Relaxed structures from a DFT study of interstitial O in amorphous InGaZnO4 of low density (4.75 g/cm³)

They can include metastable forms and reference structures, such as a clean host or a free molecule. Learned potentials proposed many of the starting structures, and made any amorphous part.

A periodic cell (Ga24In24O97Zn24), relaxed in r2SCAN:
169
Lattice="13.7735 0 0 0 13.7735 0 0 0 13.7735" pbc="T T T"
Ga 13.131 1.531 0.131
O 3.476 9.793 0.105
O 0.901 12.268 0.123
O 11.998 0.121 0.284
O 2.614 7.06 0.322
O 8.615 2.19 0.445
O 5.721 7.759 0.385
O 5.377 2.816 0.616
Ga 2.802 5.217 0.584
O 9.885 5.408 0.56
In 10.561 8.933 0.65
Ga 1.879 10.781 0.621
Ga 7.485 7.135 0.819
Zn 12.563 12.093 0.759
Zn 4.761 1.025 0.897
O 3.045 0.242 1.022
O 6.784 10.875 0.961
Zn 7.016 12.728 0.996
O 12.432 5.082 1.227
O 7.296 5.344 1.496
In 4.058 7.784 1.645
O 8.792 13.353 1.748
O 13.367 2.372 1.823
O 4.167 5.416 1.92
Zn 5.663 4.174 1.981
O 1.668 4.635 2.045
Ga 10.906 5.788 2.054
O 6.127 0.368 2.198
Ga 13.693 4.255 2.23
O 11.046 7.582 2.267
O 9.75 10.045 2.267
O 2.329 11.354 2.318
In 8.057 1.422 2.381
O 11.992 2.084 2.359
Zn 7.617 9.95 2.393
O 7.63 7.988 2.593
O 11.865 12.33 2.591
O 4.897 9.504 2.823
In 2.365 13.557 2.899
In 9.873 12.005 2.987
Zn 12.511 0.233 3.128
O 7.102 3.143 3.101
Zn 8.185 4.798 3.231
Ga 3.787 10.883 3.295
O 10.104 4.819 3.413
O 3.15 7.5 3.478
Zn 10.032 8.526 3.489
In 2.742 5.482 3.644
O 0.578 0.116 3.734
O 3.689 1.405 3.67
Ga 5.233 0.374 3.822
O 13.106 4.332 3.934
O 4.142 12.612 3.933
O 7.986 11.045 4.031
O 9.457 1.962 4.205
In 11.316 3.281 4.235
Ga 7.524 7.53 4.386
O 7.035 5.81 4.499
O 4.035 4.13 4.623
In 4.423 8.577 4.721
O 6.737 0.579 4.834
O 12.075 1.106 4.906
Zn 7.637 2.403 4.929
O 9.689 12.878 4.945
O 9.097 8.259 5.05
Zn 7.707 12.738 5.047
Ga 3.235 2.527 5.093
O 3.365 10.312 5.053
O 1.52 5.756 5.333
Ga 10.341 0.714 5.364
O 1.436 2.602 5.461
O 6.479 8.672 5.554
In 0.325 0.808 5.712
In 5.586 4.934 5.745
In 0.207 4.276 5.909
In 8.228 10.002 5.889
Zn 3.239 11.981 5.904
O 4.468 6.98 6.021
O 6.79 3.339 6.24
O 11.953 3.701 6.26
O 1.92 13.363 6.349
O 4.051 1.704 6.513
Zn 2.728 6.405 6.627
O 7.344 11.785 6.732
O 10.174 1.467 7.053
Zn 5.772 2.109 7.258
In 5.859 7.73 7.445
O 4.283 12.731 7.39
Ga 3.121 0.436 7.479
O 13.304 1.473 7.585
Ga 11.709 2.436 7.583
O 3.491 4.818 7.641
O 6.027 5.554 7.679
O 9.304 9.865 7.666
Ga 6.054 12.717 7.778
O 6.813 0.606 7.863
Zn 8.664 0.889 8.048
O 0.606 4.271 8.113
O 2.161 7.139 8.366
O 7.657 7.48 8.396
Zn 0.849 2.233 8.805
O 4.94 8.951 8.819
In 8.539 11.391 8.805
Ga 2.077 5.207 8.858
O 2.44 1.165 8.993
O 5.588 2.953 9.024
Ga 4.784 4.61 9.032
Ga 7.356 5.749 8.96
Zn 9.061 8.532 9.085
O 9.455 13.145 9.131
O 12.598 6.852 9.178
O 11.467 3.184 9.292
O 6.527 11.804 9.273
O 8.837 4.967 9.504
Zn 3.422 8.143 9.608
In 13.026 4.812 9.745
In 0.548 7.879 9.716
O 8.374 1.792 9.904
Zn 9.642 3.347 10.136
O 3.245 4.422 10.144
Ga 6.49 1.924 10.21
O 5.916 5.658 10.18
In 6.064 10.047 10.224
O 8.253 9.947 10.35
O 5.395 0.45 10.533
O 1.124 5.88 10.473
Zn 3.463 1.059 10.587
O 0.215 2.895 10.572
O 2.018 9.071 10.573
Ga 9.334 0.299 10.673
O 9.564 7.577 10.759
Zn 12.291 2.114 10.939
In 11.611 7.426 11.021
O 12.989 9.029 10.975
O 10.941 0.886 11.263
Zn 8.942 5.779 11.293
O 11.961 5.407 11.411
O 3.621 7.116 11.376
Ga 2.705 5.45 11.578
O 6.283 8.618 11.752
O 5.332 11.193 11.839
O 6.519 2.792 11.9
Zn 8.325 8.7 11.895
Ga 5.027 12.985 11.894
O 3.173 13.255 11.902
Zn 1.566 2.869 12.047
O 9.567 4.004 12.023
O 3.438 2.29 12.061
In 5.603 6.596 12.056
O 8.645 0.07 12.35
In 2.406 8.479 12.543
Ga 4.853 3.248 12.666
O 7.538 6.044 12.704
O 4.339 5.018 12.823
Ga 12.956 9.381 12.789
Zn 7.234 1.288 12.941
O 1.752 4.599 12.943
O 0.899 1.293 13.018
O 11.945 2.611 12.998
O 11.797 7.907 13.095
In 11.419 4.612 13.165
In 10.282 1.028 13.332
Ga 2.039 13.629 13.288
In 5.599 9.852 13.438
O 5.907 13.693 13.378
O 0.843 9.443 13.588
In 8.229 4.24 13.667
O 11.859 10.528 13.713
O 8.617 8.419 13.768

A periodic cell (Ga24In24O97Zn24), relaxed in HSE06:
169
Lattice="13.7735 0 0 0 13.7735 0 0 0 13.7735" pbc="T T T"
O 8.637 8.408 -0.001
Ga 13.122 1.535 0.133
O 3.464 9.833 0.065
O 0.894 12.267 0.094
O 11.973 0.141 0.262
O 2.628 7.082 0.335
O 8.622 2.2 0.444
O 5.718 7.768 0.394
O 5.347 2.814 0.601
Ga 2.787 5.238 0.596
O 9.92 5.398 0.56
Ga 1.863 10.786 0.606
In 10.573 8.924 0.656
Zn 12.518 12.102 0.737
Ga 7.479 7.148 0.819
Zn 4.746 1.017 0.883
O 3.017 0.254 1.03
O 6.772 10.857 0.963
Zn 6.995 12.714 1.01
O 12.449 5.081 1.228
O 7.316 5.347 1.482
In 4.076 7.751 1.665
O 13.352 2.374 1.822
O 8.754 13.337 1.8
Zn 5.678 4.176 1.938
O 4.161 5.405 1.916
O 1.661 4.654 2.056
Ga 10.929 5.787 2.056
O 6.105 0.372 2.188
Ga 13.694 4.248 2.242
O 11.059 7.579 2.27
O 9.783 10.047 2.273
O 2.296 11.356 2.307
In 8.046 1.412 2.371
O 12.03 2.07 2.384
Zn 7.66 9.949 2.378
O 7.618 7.99 2.591
O 11.852 12.342 2.579
O 4.838 9.496 2.826
In 2.366 13.56 2.903
In 9.878 12.006 3.001
O 7.129 3.135 3.082
Zn 12.535 0.213 3.166
Zn 8.196 4.797 3.229
Ga 3.734 10.873 3.297
O 10.122 4.816 3.406
O 3.18 7.463 3.492
Zn 10.087 8.546 3.51
O 3.687 1.392 3.701
In 2.736 5.468 3.656
O 0.602 0.11 3.766
Ga 5.224 0.353 3.813
O 13.106 4.316 3.941
O 4.119 12.599 3.918
O 8.02 11.029 4.036
O 9.476 1.968 4.225
In 11.317 3.28 4.242
Ga 7.533 7.536 4.38
O 7.045 5.816 4.495
O 4.019 4.135 4.654
In 4.416 8.583 4.724
O 6.743 0.557 4.796
O 12.088 1.088 4.931
Zn 7.629 2.382 4.916
O 9.704 12.884 4.948
O 9.103 8.261 5.041
Ga 3.234 2.521 5.117
O 3.333 10.297 5.055
Zn 7.725 12.726 5.051
O 1.513 5.746 5.337
Ga 10.352 0.717 5.377
O 1.433 2.596 5.481
O 6.482 8.668 5.547
In 0.329 0.804 5.736
In 5.598 4.941 5.727
In 0.209 4.27 5.915
In 8.23 9.992 5.886
Zn 3.2 11.95 5.935
O 4.463 7.008 6.034
O 6.76 3.326 6.209
O 11.96 3.692 6.256
O 1.896 13.342 6.387
O 4.032 1.696 6.54
Zn 2.72 6.419 6.628
O 7.333 11.761 6.719
O 10.181 1.456 7.068
Zn 5.769 2.105 7.264
In 5.858 7.733 7.442
O 4.279 12.714 7.39
Ga 3.114 0.414 7.494
O 13.302 1.476 7.596
Ga 11.71 2.437 7.585
O 3.482 4.847 7.657
O 6.024 5.557 7.654
O 9.305 9.872 7.655
O 6.815 0.585 7.823
Ga 6.054 12.699 7.765
Zn 8.664 0.869 8.062
O 0.607 4.286 8.121
O 7.671 7.466 8.345
O 2.142 7.16 8.368
Zn 0.852 2.232 8.815
O 4.962 8.934 8.84
In 8.537 11.374 8.802
Ga 2.074 5.228 8.867
Ga 7.354 5.748 8.924
O 2.433 1.144 9.001
O 5.601 2.969 9.024
Ga 4.783 4.621 9.026
Zn 9.06 8.519 9.067
O 9.439 13.12 9.15
O 12.603 6.854 9.189
O 11.471 3.2 9.287
O 6.531 11.777 9.251
O 8.815 4.958 9.497
Zn 3.408 8.162 9.607
In 13.037 4.823 9.749
In 0.542 7.885 9.722
O 8.363 1.779 9.906
Zn 9.634 3.347 10.127
O 3.254 4.451 10.145
O 5.918 5.692 10.148
Ga 6.481 1.93 10.215
In 6.07 10.045 10.235
O 8.247 9.93 10.333
O 5.4 0.447 10.533
O 1.133 5.895 10.477
Zn 3.461 1.042 10.595
O 0.217 2.911 10.574
O 2.002 9.067 10.586
Ga 9.331 0.292 10.677
O 9.576 7.573 10.75
Zn 12.292 2.128 10.923
In 11.613 7.426 11.024
O 12.974 9.03 10.967
O 10.93 0.912 11.244
Zn 8.934 5.777 11.278
O 11.987 5.418 11.418
O 3.626 7.139 11.39
Ga 2.725 5.469 11.581
O 6.287 8.626 11.77
O 5.348 11.195 11.837
O 6.507 2.783 11.897
Zn 8.333 8.692 11.894
Ga 5.033 12.983 11.894
O 3.181 13.259 11.921
O 3.435 2.306 12.04
O 9.579 4.015 12.02
In 5.614 6.601 12.035
Zn 1.565 2.882 12.059
O 8.661 0.086 12.358
In 2.41 8.492 12.55
Ga 4.845 3.258 12.655
O 7.536 6.041 12.697
O 4.361 5.033 12.801
Ga 12.951 9.385 12.778
Zn 7.234 1.293 12.945
O 1.776 4.618 12.944
O 0.89 1.301 13.027
O 11.944 2.623 13
O 11.797 7.915 13.089
In 11.444 4.625 13.162
In 10.287 1.072 13.299
Ga 2.026 13.633 13.289
In 5.581 9.855 13.441
O 5.911 13.69 13.374
O 0.835 9.44 13.58
In 8.269 4.26 13.669
O 11.844 10.521 13.698

A periodic cell (Ga24In24O97Zn24, charge -1, net moment 1 μB), relaxed in r2SCAN:
169
Lattice="13.7735 0 0 0 13.7735 0 0 0 13.7735" pbc="T T T"
O 8.661 8.463 0.029
O 3.494 9.839 0.042
Ga 13.265 1.59 0.177
O 12.047 0.168 0.329
O 2.652 7.052 0.318
O 8.689 2.265 0.383
O 5.758 7.794 0.431
Zn 12.723 12.154 0.537
Ga 2.74 5.2 0.625
O 9.915 5.453 0.58
Ga 1.891 10.763 0.562
O 5.258 2.783 0.653
In 10.614 8.939 0.691
Ga 7.522 7.161 0.832
O 2.926 0.258 1.001
Zn 4.708 0.977 0.972
O 6.878 10.917 0.979
Zn 6.967 12.803 1.211
O 12.427 4.951 1.303
O 7.29 5.369 1.492
In 4.097 7.698 1.68
O 13.76 2.149 1.815
Zn 5.693 4.14 1.936
O 4.15 5.376 1.912
O 8.744 13.457 1.906
O 1.578 4.689 2.05
Ga 10.93 5.755 2.1
Ga 13.677 3.955 2.232
O 5.829 0.132 2.288
O 11.084 7.57 2.289
O 9.893 10.094 2.336
O 2.176 11.325 2.28
Zn 7.694 9.97 2.39
O 11.875 12.678 2.398
In 8.896 1.715 2.457
O 10.96 2.086 2.451
O 7.696 8.017 2.611
O 4.776 9.528 2.822
Zn 12.499 0.828 2.918
In 2.202 13.61 2.872
O 7.265 3.066 2.977
In 9.855 12.073 2.99
Zn 8.117 4.818 3.285
Ga 3.579 10.838 3.319
O 10.033 4.946 3.502
O 3.168 7.443 3.506
Zn 10.046 8.487 3.512
In 2.656 5.45 3.647
O 0.406 0.007 3.745
O 3.562 1.364 3.721
Ga 5.053 0.242 3.894
O 13.055 4.143 3.933
O 8.018 11.059 4.028
O 3.856 12.555 4.017
In 11.156 3.306 4.284
Ga 7.509 7.538 4.403
O 6.92 5.847 4.489
O 9.279 2.026 4.629
O 3.94 4.117 4.624
In 4.403 8.586 4.733
Zn 7.289 2.238 4.788
O 12.041 1.186 4.913
O 9.712 12.902 4.942
O 6.47 0.434 5.019
Zn 7.702 12.775 5.004
Ga 3.175 2.509 5.129
O 9.086 8.263 5.068
O 3.217 10.23 5.085
O 1.447 5.74 5.351
Ga 10.349 0.732 5.471
O 1.374 2.563 5.479
O 6.468 8.702 5.554
In 0.253 0.767 5.701
In 5.46 4.96 5.772
In 0.14 4.229 5.903
In 8.238 10.024 5.894
Zn 3.132 11.945 5.908
O 6.574 3.295 6.118
O 4.439 7.017 6.069
O 11.881 3.743 6.321
O 1.822 13.317 6.415
O 3.971 1.715 6.578
Zn 2.677 6.418 6.602
O 7.38 11.814 6.723
O 10.269 1.346 7.218
Zn 5.726 2.089 7.297
O 4.261 12.712 7.353
Ga 3.07 0.394 7.486
In 5.882 7.74 7.452
O 13.316 1.494 7.599
Ga 11.723 2.451 7.631
O 3.559 4.849 7.618
O 6.094 5.569 7.665
O 9.32 9.901 7.673
Ga 6.041 12.731 7.725
O 6.812 0.612 7.91
Zn 8.66 0.887 8.104
O 0.65 4.278 8.108
O 2.171 7.143 8.356
O 7.711 7.507 8.36
Zn 0.891 2.241 8.781
Ga 2.124 5.207 8.844
O 4.971 8.942 8.845
In 8.502 11.412 8.803
Ga 7.418 5.78 8.941
O 2.439 1.123 9.024
Ga 4.852 4.636 9.028
O 5.667 2.984 9.057
Zn 9.077 8.574 9.099
O 12.623 6.844 9.188
O 6.476 11.779 9.22
O 9.439 13.132 9.203
O 11.512 3.216 9.338
O 8.887 4.99 9.51
Zn 3.439 8.134 9.596
In 0.575 7.865 9.729
In 13.078 4.812 9.768
O 8.421 1.815 9.953
O 3.304 4.437 10.115
Zn 9.693 3.367 10.155
O 5.979 5.708 10.164
Ga 6.543 1.962 10.277
In 6.064 10.06 10.258
O 8.253 9.967 10.362
O 0.269 2.928 10.545
O 1.185 5.88 10.477
O 5.463 0.476 10.573
Zn 3.52 1.031 10.573
O 2.041 9.068 10.568
Ga 9.377 0.311 10.727
O 9.589 7.615 10.771
Zn 12.384 2.104 10.947
In 11.632 7.42 11.026
O 13 9.032 10.967
O 11.012 0.899 11.262
Zn 8.978 5.81 11.293
O 3.663 7.12 11.364
O 12.065 5.435 11.466
Ga 2.781 5.43 11.583
O 6.306 8.64 11.797
Zn 8.345 8.735 11.922
O 5.42 11.227 11.882
Ga 5.104 13.018 11.943
O 3.241 13.234 11.891
O 3.464 2.287 12.024
Zn 1.6 2.842 12.019
O 6.568 2.807 11.978
O 9.636 4.058 12.028
In 5.645 6.61 12.053
O 8.737 0.118 12.417
In 2.458 8.465 12.534
Ga 4.864 3.229 12.689
O 7.588 6.097 12.711
O 0.836 1.194 12.79
O 4.401 5.019 12.774
Ga 12.984 9.37 12.781
O 1.802 4.569 12.93
O 12.048 2.631 13.005
Zn 7.285 1.285 13.064
O 11.812 7.923 13.105
In 11.468 4.632 13.203
Ga 2.042 13.631 13.208
In 10.378 1.17 13.315
O 5.939 13.726 13.434
In 5.634 9.898 13.499
O 0.867 9.398 13.569
In 8.268 4.287 13.665
O 11.925 10.541 13.735
O 0.907 12.226 13.754

A periodic cell (Ga24In24O97Zn24, charge -1, net moment 1 μB), relaxed in HSE06:
169
Lattice="13.7735 0 0 0 13.7735 0 0 0 13.7735" pbc="T T T"
O 8.68 8.453 0.03
O 3.489 9.869 0.009
Ga 13.257 1.598 0.177
O 12.041 0.189 0.348
O 2.651 7.078 0.331
O 8.739 2.276 0.369
O 5.755 7.811 0.447
Zn 12.718 12.173 0.465
O 5.251 2.768 0.635
O 9.943 5.448 0.578
Ga 1.883 10.765 0.55
Ga 2.68 5.236 0.661
In 10.621 8.943 0.697
Ga 7.516 7.172 0.827
O 2.886 0.279 1.009
Zn 4.693 0.962 0.958
O 6.878 10.899 0.972
Zn 6.955 12.792 1.217
O 12.431 4.958 1.304
O 7.299 5.367 1.467
In 4.106 7.681 1.69
O 13.761 2.171 1.804
Zn 5.69 4.162 1.862
O 4.125 5.368 1.896
O 8.716 13.466 1.961
O 1.544 4.729 2.082
Ga 10.942 5.763 2.102
O 5.707 0.008 2.273
Ga 13.657 3.961 2.252
O 11.092 7.577 2.29
O 9.909 10.104 2.342
O 2.147 11.325 2.268
In 8.948 1.727 2.448
Zn 7.709 9.962 2.382
O 11.841 12.672 2.431
O 10.986 2.107 2.495
O 7.689 8.012 2.609
O 4.718 9.53 2.834
Zn 12.524 0.857 2.947
O 7.313 3.045 2.945
In 2.196 13.622 2.878
In 9.82 12.07 3.023
Zn 8.121 4.809 3.274
Ga 3.519 10.832 3.336
O 10.043 4.952 3.497
O 3.198 7.413 3.514
Zn 10.084 8.511 3.529
O 3.55 1.358 3.746
In 2.637 5.451 3.673
O 0.417 0.027 3.762
Ga 5.016 0.208 3.901
O 13.048 4.138 3.953
O 8.029 11.046 4.036
O 3.788 12.543 4.051
In 11.149 3.322 4.31
Ga 7.515 7.539 4.396
O 6.928 5.848 4.476
O 9.295 2.03 4.636
O 3.908 4.127 4.655
In 4.391 8.593 4.737
Zn 7.293 2.223 4.757
O 12.05 1.175 4.943
O 6.463 0.423 4.968
Zn 7.695 12.766 5.025
O 9.705 12.909 4.961
O 9.085 8.268 5.06
O 3.175 10.205 5.096
Ga 3.166 2.503 5.153
O 1.432 5.744 5.368
Ga 10.355 0.736 5.482
O 1.365 2.561 5.507
O 6.465 8.692 5.544
In 0.249 0.764 5.723
In 5.47 4.964 5.742
In 0.14 4.23 5.918
In 8.229 10.012 5.894
Zn 3.084 11.917 5.937
O 6.533 3.276 6.069
O 4.436 7.034 6.071
O 11.887 3.744 6.332
O 1.787 13.3 6.455
O 3.95 1.697 6.597
Zn 2.674 6.43 6.614
O 7.349 11.781 6.716
O 10.266 1.35 7.227
Zn 5.723 2.082 7.287
In 5.879 7.736 7.446
O 4.245 12.692 7.363
Ga 3.055 0.371 7.5
O 13.311 1.496 7.614
Ga 11.723 2.451 7.64
O 3.554 4.874 7.636
O 6.097 5.566 7.625
O 9.319 9.911 7.658
Ga 6.027 12.71 7.728
O 6.808 0.589 7.869
Zn 8.656 0.87 8.114
O 0.655 4.292 8.124
O 7.728 7.494 8.299
O 2.161 7.159 8.367
Zn 0.892 2.24 8.792
In 8.498 11.397 8.799
Ga 2.127 5.222 8.862
Ga 7.426 5.777 8.888
O 4.998 8.923 8.863
O 2.432 1.104 9.034
O 5.691 2.995 9.045
Ga 4.859 4.64 9.015
Zn 9.077 8.561 9.074
O 12.637 6.841 9.207
O 6.482 11.758 9.212
O 9.425 13.109 9.208
O 11.52 3.226 9.343
O 8.873 4.985 9.49
Zn 3.434 8.152 9.598
In 0.579 7.863 9.739
In 13.098 4.82 9.783
O 8.422 1.8 9.953
Zn 9.688 3.371 10.14
O 3.323 4.461 10.117
O 5.989 5.745 10.113
Ga 6.541 1.96 10.272
O 8.249 9.949 10.341
In 6.073 10.058 10.268
O 1.206 5.89 10.491
O 5.47 0.47 10.567
Zn 3.521 1.012 10.581
O 0.276 2.943 10.551
O 2.032 9.065 10.579
Ga 9.391 0.302 10.719
O 9.608 7.613 10.755
Zn 12.387 2.111 10.935
In 11.641 7.421 11.032
O 12.997 9.028 10.965
O 11.028 0.886 11.242
Zn 8.975 5.813 11.268
O 3.677 7.144 11.382
O 12.096 5.45 11.483
Ga 2.827 5.443 11.593
O 6.316 8.647 11.811
Zn 8.36 8.726 11.918
O 5.436 11.229 11.882
Ga 5.121 13.02 11.946
O 3.259 13.241 11.917
O 3.47 2.301 12.003
O 6.57 2.791 11.965
Zn 1.609 2.853 12.028
O 9.65 4.079 12.015
In 5.67 6.612 12.012
O 8.765 0.12 12.412
In 2.463 8.478 12.537
Ga 4.872 3.231 12.673
O 4.46 5.025 12.723
O 7.595 6.097 12.698
O 0.834 1.207 12.799
Ga 12.982 9.374 12.775
O 1.846 4.584 12.936
O 12.046 2.64 12.998
Zn 7.314 1.295 13.059
O 11.806 7.94 13.102
In 11.486 4.637 13.201
Ga 2.033 13.638 13.208
In 10.403 1.168 13.278
O 5.964 13.736 13.426
In 5.624 9.901 13.499
O 0.864 9.398 13.561
In 8.313 4.303 13.659
O 11.918 10.545 13.72
O 0.909 12.22 13.719

A periodic cell (Ga24In24O97Zn24, charge -2), relaxed in r2SCAN:
169
Lattice="13.7735 0 0 0 13.7735 0 0 0 13.7735" pbc="T T T"
O 8.664 8.446 0.029
O 12.061 0.169 0.111
Ga 13.278 1.548 0.126
O 3.486 9.838 0.061
O 2.652 7.047 0.324
O 8.703 2.259 0.381
O 5.752 7.783 0.428
Ga 2.765 5.193 0.62
O 9.949 5.462 0.587
Ga 1.861 10.783 0.568
O 5.242 2.781 0.665
In 10.618 8.925 0.704
Ga 7.519 7.16 0.843
Zn 12.501 12.171 0.75
O 2.913 0.264 0.977
Zn 4.697 0.968 0.955
O 6.879 10.9 0.976
Zn 6.963 12.784 1.249
O 12.464 4.944 1.307
O 7.309 5.363 1.499
In 4.089 7.715 1.683
O 13.77 2.096 1.771
Zn 5.711 4.133 1.942
O 4.17 5.379 1.915
O 1.605 4.65 2.037
O 8.678 13.419 2.023
Ga 10.967 5.738 2.113
Ga 13.702 3.888 2.2
O 5.74 0.058 2.278
O 11.11 7.554 2.305
O 9.863 10.06 2.341
O 2.168 11.331 2.288
O 10.98 2.047 2.427
Zn 7.75 9.98 2.378
In 8.922 1.677 2.453
O 11.85 12.579 2.539
O 7.671 8.014 2.611
O 4.757 9.539 2.831
In 2.185 13.624 2.843
Zn 12.438 0.653 2.908
O 7.278 3.051 2.966
In 9.943 12.068 3.047
Zn 8.148 4.791 3.29
Ga 3.559 10.847 3.336
O 10.065 4.912 3.498
O 3.175 7.437 3.513
Zn 10.071 8.481 3.523
In 2.661 5.442 3.633
O 3.555 1.377 3.713
O 0.43 0.049 3.763
Ga 5.025 0.233 3.902
O 13.092 4.106 3.906
O 8.032 11.043 4.042
O 3.815 12.56 4.052
In 11.197 3.25 4.249
Ga 7.519 7.529 4.396
O 6.95 5.829 4.493
O 9.285 2.012 4.623
O 3.943 4.119 4.632
In 4.412 8.589 4.736
Zn 7.297 2.218 4.776
O 12.025 1.175 4.925
O 6.46 0.423 5
Zn 7.696 12.764 4.992
O 9.684 12.885 5.034
Ga 3.177 2.507 5.13
O 9.097 8.243 5.071
O 3.21 10.222 5.104
O 1.452 5.756 5.337
Ga 10.338 0.721 5.5
O 1.388 2.573 5.52
O 6.479 8.687 5.555
In 0.244 0.782 5.701
In 5.478 4.954 5.763
In 0.146 4.242 5.884
In 8.249 10.018 5.886
Zn 3.096 11.946 5.918
O 6.575 3.278 6.106
O 4.454 7.011 6.066
O 11.891 3.759 6.291
O 1.794 13.313 6.449
O 3.975 1.696 6.569
Zn 2.686 6.423 6.593
O 7.348 11.785 6.724
O 10.261 1.385 7.235
Zn 5.724 2.081 7.294
O 4.24 12.701 7.369
Ga 3.058 0.393 7.492
In 5.899 7.726 7.452
O 13.312 1.521 7.599
Ga 11.724 2.49 7.62
O 3.552 4.859 7.617
O 6.101 5.552 7.666
O 9.318 9.896 7.673
Ga 6.024 12.718 7.72
O 6.805 0.595 7.881
Zn 8.647 0.9 8.094
O 0.648 4.323 8.09
O 2.18 7.17 8.349
O 7.727 7.477 8.362
Zn 0.896 2.273 8.764
Ga 2.119 5.238 8.841
O 4.989 8.933 8.846
In 8.487 11.415 8.786
O 2.438 1.145 9.022
Ga 4.842 4.64 9.023
Ga 7.422 5.754 8.952
O 5.64 2.98 9.053
Zn 9.072 8.572 9.1
O 12.629 6.902 9.178
O 6.466 11.787 9.232
O 9.432 13.131 9.196
O 11.533 3.295 9.303
O 8.873 4.942 9.532
Zn 3.452 8.138 9.604
In 13.075 4.859 9.74
In 0.584 7.905 9.735
O 8.376 1.819 9.931
O 3.294 4.465 10.112
Zn 9.728 3.321 10.189
O 5.969 5.709 10.163
Ga 6.518 1.973 10.285
In 6.066 10.063 10.265
O 8.252 9.966 10.357
O 0.302 2.98 10.521
O 1.183 5.919 10.476
O 5.46 0.472 10.568
Zn 3.512 1.025 10.577
O 2.061 9.089 10.574
Ga 9.337 0.327 10.707
O 9.59 7.61 10.769
Zn 12.418 2.182 10.943
In 11.639 7.46 11.029
O 13.006 9.073 10.977
O 10.899 1.143 11.152
Zn 9 5.795 11.293
O 12.055 5.468 11.442
O 3.667 7.132 11.375
Ga 2.776 5.448 11.584
O 6.308 8.639 11.8
Zn 8.345 8.725 11.925
O 5.412 11.224 11.887
Ga 5.106 13.02 11.945
O 3.247 13.237 11.885
O 3.488 2.311 11.998
O 6.574 2.802 11.987
Zn 1.62 2.854 12.012
O 9.662 4.058 12.046
In 5.652 6.607 12.061
O 8.768 0.114 12.413
In 2.454 8.474 12.547
O 0.87 1.201 12.736
Ga 4.877 3.233 12.698
O 7.596 6.085 12.708
O 4.403 5.023 12.784
Ga 12.977 9.409 12.798
O 1.806 4.582 12.925
O 12.117 2.688 12.967
Zn 7.309 1.271 13.066
O 11.828 7.927 13.106
In 11.512 4.667 13.2
Ga 2.016 13.601 13.193
In 10.413 1.237 13.26
O 5.955 13.724 13.431
In 5.623 9.895 13.507
O 0.862 9.391 13.582
In 8.305 4.293 13.682
O 11.889 10.537 13.752
O 0.886 12.226 13.756
